Relaxed structures: In0.4375Al0.5625As0.625P0.375/Al0.6875Ga0.3125As on In0.1875Al0.8125As(001)

Each layer is strained to the substrate's lattice, and an alloy is one quasirandom cell.

Bulk In0.4375Al0.5625As0.625P0.375, strained in its (001) plane (9 Al, 10 As, 7 In and 6 P atoms), relaxed in r2SCAN+rVV10:
32
Lattice="8.1232 0 0 0 8.1232 0 0 0 11.571" pbc="T T T"
In 4.119 0.051 0.741
In 8.064 0.052 0.723
Al 4.078 4.006 0.795
In 8.112 4.006 0.772
P 5.996 3.946 2.193
P 2.129 3.955 2.174
As 2.017 0.094 2.287
P 6.105 0.109 2.308
Al 6.11 2.065 3.63
In 6.093 6.056 3.629
Al 2.017 2.112 3.673
In 2.026 6.008 3.679
P 8.099 2.166 4.961
As 4.091 2.051 5.06
P 8.103 5.977 5.155
As 4.078 6.085 5.266
In 8.098 0.056 6.442
Al 4.085 0.057 6.515
Al 8.054 4.021 6.473
Al 4.126 4.015 6.553
As 2.013 3.953 7.811
As 2.12 0.104 7.93
P 6.104 4.044 7.906
As 6 0.005 8.025
Al 6.067 2.107 9.314
Al 6.063 6.004 9.325
Al 2.058 2.07 9.351
In 2.063 6.053 9.364
As 8.115 2.049 10.641
As 4.073 2.159 10.758
As 8.012 6.074 10.781
As 4.177 5.968 10.901

A superlattice of the two layers (30 Al, 37 As, 6 Ga, 12 In and 11 P atoms), relaxed in r2SCAN:
96
Lattice="8.1232 0 0 0 8.1232 0 0 0 34.1063" pbc="T T T"
In 8.093 0.034 0.748
In 4.089 0.035 0.775
In 0.004 4.021 0.769
Al 4.06 4.017 0.783
P 2.131 3.952 2.188
P 5.993 3.962 2.17
As 2.014 0.095 2.34
P 6.106 0.098 2.3
Al 6.109 2.07 3.609
In 6.09 6.055 3.634
Al 2.014 2.121 3.696
In 2.027 5.998 3.702
P 8.088 2.17 4.962
As 4.1 2.056 5.06
P 8.097 5.975 5.164
As 4.082 6.084 5.277
In 8.095 0.057 6.448
Al 4.088 0.061 6.516
Al 8.049 4.021 6.478
Al 4.128 4.013 6.557
As 2.013 3.952 7.808
As 2.124 0.105 7.933
P 6.102 4.045 7.908
As 5.996 0.005 8.031
Al 2.062 2.073 9.35
Al 6.065 2.111 9.312
Al 6.06 6 9.325
In 2.068 6.048 9.367
As 8.113 2.053 10.628
As 4.076 2.172 10.76
As 8.01 6.07 10.775
As 4.181 5.955 10.909
In 4.128 0.053 12.29
In 8.056 0.055 12.273
In 8.109 4.002 12.336
Al 4.084 4.002 12.393
As 2.019 0.098 13.81
P 6.015 3.938 13.792
P 2.114 3.951 13.753
P 6.105 0.117 13.866
Al 6.126 2.047 15.226
Al 2 2.084 15.223
In 2.012 6.035 15.218
In 6.114 6.075 15.196
As 4.062 2.048 16.603
P 0.002 2.06 16.577
P 8.118 6.076 16.743
As 4.069 6.086 16.782
Al 0.004 0.034 17.935
Ga 4.058 0.049 18.05
Al 8.118 4.034 17.975
Al 4.067 4.023 18.074
As 2 0.024 19.397
As 6.124 0.026 19.391
As 2.006 4.043 19.406
As 6.118 4.04 19.416
Al 2.015 2.033 20.812
Al 6.108 2.029 20.815
Al 2.018 6.094 20.772
Al 6.105 6.097 20.771
As 0.001 2.029 22.216
As 4.061 2.025 22.183
As 4.063 6.099 22.155
As 8.122 6.097 22.183
Al 0.002 4.071 23.581
Ga 4.062 4.068 23.57
Al 0.002 8.117 23.587
Al 4.06 8.117 23.574
As 2.033 0 24.966
As 2.031 4.061 24.972
As 6.093 4.064 24.97
As 6.09 8.121 24.962
Al 2.029 2.024 26.364
Ga 6.091 2.026 26.365
Ga 2.03 6.097 26.36
Ga 6.092 6.097 26.361
As 4.061 6.092 27.746
As 0.002 2.022 27.771
As 4.058 2.028 27.755
As 0 6.101 27.762
Al 0.001 4.068 29.141
Al 4.061 4.065 29.133
Ga 4.064 8.114 29.141
Al 8.12 8.116 29.178
As 2.037 4.074 30.526
As 6.086 4.076 30.517
As 2.051 8.109 30.563
As 6.071 8.107 30.568
Al 2.057 2.044 31.912
Al 6.065 2.052 31.906
Al 2.059 6.076 31.966
Al 6.064 6.067 31.962
As 8.12 2.034 33.212
As 4.063 2.13 33.326
As 8.121 6.085 33.293
As 4.063 5.989 33.409
